Relaxed surfaces of CuLi3In4Mg8S16 (Cm)

Miller indices refer to the conventional cell with roughly a = 13.8 Å, b = 16.0 Å, c = 9.5 Å, beta = 136.7°. A slab's termination, or an adsorbate's site, needn't be the most stable one. Unless it was free, the lattice is the bulk crystal's, which may come from another functional.

A (22-1) slab (2 Cu, 8 In, 6 Li, 16 Mg and 32 S atoms), relaxed in r2SCAN with the first 25 atoms held:
64
Lattice="10.6113 0 0 -0.0051 12.9773 0 0 0 23.9837" pbc="T T F"
S 6.095 7.313 10.224
Mg 6.076 9.767 10.249
S 6.115 0.776 10.337
Mg 6.083 3.243 10.264
Mg 10.609 0.016 11.114
S 0.022 4.051 11.132
Mg 0.036 6.505 11.086
S 0.024 10.541 11.118
S 2.275 0.824 11.549
Li 2.299 3.269 11.539
Li 2.298 9.757 11.541
S 2.293 7.313 11.567
S 6.85 4.096 12.417
Li 6.844 6.531 12.423
S 6.846 10.63 12.419
Cu 6.839 12.96 12.425
S 9.018 0.777 12.835
S 9.13 7.314 12.836
Mg 9.094 3.244 12.856
Mg 9.106 9.768 12.858
Mg 3.086 0.017 13.71
S 3.054 4.054 13.725
S 3.039 10.541 13.731
Mg 3.062 6.506 13.754
S 5.394 0.755 14.11
S 0.713 4.126 7.142
S 0.699 10.525 7.071
Li 1.007 12.828 7.425
S 3.191 0.807 7.513
S 3.074 7.198 7.52
Cu 1.073 6.227 7.814
Mg 2.681 3.076 7.94
Mg 2.626 9.497 7.931
S 7.504 3.979 8.409
S 7.51 10.479 8.403
Mg 7.736 6.293 8.847
In 9.839 9.795 8.846
S 9.9 0.791 8.89
In 9.826 3.308 8.877
S 9.925 7.261 8.856
Mg 7.733 12.771 8.92
In 3.787 0.029 9.727
In 3.774 6.502 9.742
S 3.831 4.019 9.826
S 3.808 10.512 9.78
In 5.373 3.253 14.241
S 5.331 7.281 14.163
In 5.361 9.771 14.252
In 9.913 0.068 15.091
Mg 1.417 3.06 15.106
S 9.852 4.024 15.064
In 9.908 6.55 15.101
Mg 1.405 9.539 15.114
S 9.847 10.521 15.076
S 1.632 0.748 15.539
S 1.617 7.232 15.587
Mg 6.464 6.266 16.035
Mg 6.512 12.75 16.004
S 5.96 3.995 16.466
S 5.966 10.501 16.473
Li 8.155 3.087 16.565
Li 8.149 9.567 16.564
S 8.455 0.768 16.891
S 8.43 7.243 16.888

A (010) slab (2 Cu, 8 In, 6 Li, 16 Mg and 32 S atoms), relaxed in r2SCAN with the first 32 atoms held:
64
Lattice="9.4858 0 0 -0.6145 9.4715 0 0 0 28.5084" pbc="T T F"
In 8.631 0.788 11.2
Li 3.036 1.569 11.192
S 0.832 2.604 11.184
S 4.725 3.337 11.205
In 3.581 5.524 11.182
Li 7.472 6.305 11.19
S 5.268 7.34 11.197
S -0.325 8.073 11.177
S 3.36 0.193 13.183
Mg 6.12 3.136 13.214
Mg 0.517 3.917 13.212
S 7.785 4.937 13.188
S 2.172 5.729 13.209
Mg 1.035 7.904 13.202
Mg 4.984 8.673 13.225
S 7.31 0.979 13.297
Cu 8.66 0.801 15.212
In 3.048 1.561 15.212
S 0.761 2.507 15.212
S 4.742 3.365 15.212
Li 3.567 5.495 15.212
In 7.495 6.323 15.212
S 5.226 7.277 15.212
S -0.346 8.188 15.212
S 7.31 0.979 17.127
S 3.36 0.193 17.241
Mg 6.12 3.136 17.209
Mg 0.517 3.917 17.211
S 7.785 4.937 17.235
S 2.172 5.729 17.214
Mg 1.035 7.904 17.222
Mg 4.984 8.673 17.198
S -0.221 8.057 7.04
S 0.747 2.655 7.073
S 4.834 3.436 7.076
S 5.132 7.259 7.161
Li 8.903 0.731 7.393
In 2.97 2.042 7.579
In 7.403 6.724 7.618
Cu 4.028 5.404 7.763
Mg 6.072 3.157 9.145
Mg 0.503 3.924 9.116
S 2.224 5.71 9.122
Mg 1.028 7.881 9.098
Mg 4.907 8.658 9.144
S 3.313 0.212 9.177
S 7.231 0.975 9.163
S 7.778 4.921 9.221
In 8.636 0.781 19.231
S 4.735 3.326 19.231
In 3.586 5.518 19.247
S 5.256 7.363 19.242
S -0.326 8.061 19.25
S 0.823 2.62 19.25
Li 3.015 1.531 19.395
Li 7.445 6.267 19.393
Mg 6.45 3.226 20.942
Mg 0.349 4.322 20.907
Mg 4.775 9.053 20.906
Mg 1.399 7.952 20.95
S 7.295 0.994 21.287
S 2.26 5.724 21.314
S 3.277 0.352 21.46
S 7.72 5.091 21.458

A (20-1) slab (2 Cu, 8 In, 6 Li, 16 Mg and 32 S atoms), relaxed in r2SCAN with the first 32 atoms held:
64
Lattice="10.333 0 0 -2.1839 10.0996 0 0 0 25.9638" pbc="T T F"
Mg 3.583 1.278 10.729
Mg 0.491 3.773 10.729
S 6.152 4.436 10.69
Mg 7.69 6.347 10.72
S 3.035 6.95 10.69
Mg 4.579 8.858 10.72
S 9.331 1.808 10.763
S -0.205 9.502 10.763
S 5.651 0.61 11.847
S -0.598 5.652 11.847
In 7.219 2.529 11.858
S 2.573 3.189 11.859
Li 4.102 5.084 11.867
In 0.946 7.591 11.858
S 6.676 8.274 11.863
Cu 8.139 10.087 11.871
S 0.476 0.59 14.093
Li 5.185 0.021 14.164
In 2.037 2.524 14.168
S 7.712 3.178 14.188
Li -1.076 5.072 14.164
S 4.574 5.669 14.181
In 6.128 7.595 14.178
S 1.476 8.21 14.188
Mg 8.781 1.278 15.296
S 4.122 1.887 15.328
Mg 5.642 3.811 15.344
S 0.973 4.428 15.328
Mg 2.533 6.32 15.344
S 8.2 6.932 15.34
Mg -0.607 8.853 15.296
S 5.042 9.48 15.34
S 7.651 3.042 7.116
S 1.356 8.121 7.116
S 0.435 0.539 7.203
S 4.505 5.583 7.195
Li 9.055 4.817 7.395
Li 2.794 9.869 7.395
In 1.871 2.319 7.78
In 5.94 7.362 7.787
Mg 8.738 1.376 8.348
Mg 5.776 3.763 8.311
Mg 2.457 6.441 8.311
Mg -0.502 8.832 8.348
S 4.143 1.851 8.392
S 0.933 4.441 8.392
S 8.22 6.908 8.378
S 5.015 9.494 8.378
S 9.307 1.89 17.636
S -0.12 9.497 17.636
Mg 3.577 1.394 17.711
Mg 0.606 3.791 17.711
S 6.02 4.502 17.693
Mg 7.623 6.476 17.744
S 3.127 6.835 17.693
Mg 4.718 8.82 17.744
Cu 3.808 4.72 18.173
In 7.022 2.368 18.258
In 0.83 7.364 18.258
Li 7.996 9.91 18.633
S 5.614 0.552 18.823
S -0.647 5.604 18.823
S 2.509 3.11 18.927
S 6.587 8.164 18.976

A (24-1) slab (3 Cu, 12 In, 9 Li, 24 Mg and 48 S atoms), relaxed in r2SCAN with the first 32 atoms held:
96
Lattice="12.9773 0 0 -6.4803 16.0123 0 0 0 22.5773" pbc="T T F"
S 2.469 3.031 10.648
Mg 6.477 7.048 10.647
Mg -0.008 15.054 10.647
In -0.009 3.029 10.667
In 6.48 3.02 10.651
S 8.958 3.037 10.659
Mg -0.012 7.013 10.682
S 2.44 7.014 10.652
S 8.93 7 10.653
S -4.135 11.027 10.661
Li -0.036 11.023 10.664
S 2.399 11.029 10.66
Cu 6.513 11.02 10.665
S -4.044 15.033 10.674
S 2.446 15.025 10.686
Mg 6.481 15.007 10.66
Li 3.221 1.031 11.818
S 5.665 1.017 11.841
Li 9.709 1.03 11.816
S 12.154 1.003 11.817
Mg 3.212 5.024 11.836
S 5.666 5.049 11.818
In -3.262 9.025 11.824
S -0.787 9.022 11.826
In 3.254 9.033 11.819
S 5.739 9.098 11.782
S 5.719 12.939 11.765
Mg -3.272 13.019 11.816
S -0.818 13.047 11.804
Mg 3.252 13.005 11.81
S -0.773 5.029 11.93
Mg 9.737 5.023 11.851
S 2.463 1.046 7.05
S 2.567 5.029 7.038
S 9.016 5.028 7.018
S 2.62 9.078 7.038
S 8.925 1.041 7.104
S 9.081 9.08 7.058
S -3.917 13.034 7.135
S 2.561 13.03 7.109
Li 0.18 1.065 7.44
Mg 0.334 5.014 7.543
Mg 6.781 4.966 7.505
Mg 0.262 13.099 7.586
In 0.4 9.005 7.742
Mg 6.783 13.032 7.707
Cu 6.845 1.061 7.84
In 6.867 9.009 7.786
Mg 3.168 3.046 8.202
Mg 9.64 3.086 8.226
Li 3.194 6.966 8.193
Li 9.664 6.957 8.18
S 5.687 2.949 8.304
S -0.83 3.056 8.335
S -0.822 7.019 8.343
S 5.663 6.996 8.324
Mg -3.254 11.029 8.332
Mg 3.225 11.034 8.332
S -0.785 11.056 8.304
S -0.74 15.136 8.311
In 3.207 15.109 8.3
S 5.726 15.054 8.34
In -3.278 15.153 8.28
S 5.695 11.034 8.455
Mg 0.013 1.055 14.141
S 2.445 9.046 14.149
S -3.992 13.006 14.147
S 2.499 13.008 14.136
S 2.473 1.033 14.178
Mg 6.478 1.032 14.181
S 8.953 1.047 14.188
S 2.309 5.029 14.152
S 8.894 5.04 14.173
Cu -0.055 5.096 14.194
Mg -0.043 8.976 14.238
Mg 6.417 8.988 14.245
S 8.939 8.99 14.169
In -0.031 12.929 14.186
In 6.461 12.931 14.178
Li 6.417 5.08 14.275
In 3.637 3.098 14.745
In 10.15 3.082 14.775
Mg 3.497 7.029 14.926
Mg 10.109 7.014 14.905
Mg -2.949 15.014 14.855
Mg 3.523 15.02 14.85
Li -3.03 10.986 15.055
Li 3.474 11.007 15.072
S 5.82 15.05 15.326
S -0.566 3.093 15.352
S -0.615 6.949 15.39
S 5.739 7.017 15.391
S -0.724 10.988 15.409
S 5.777 11.009 15.422
S -0.659 15.023 15.374
S 5.854 2.989 15.464
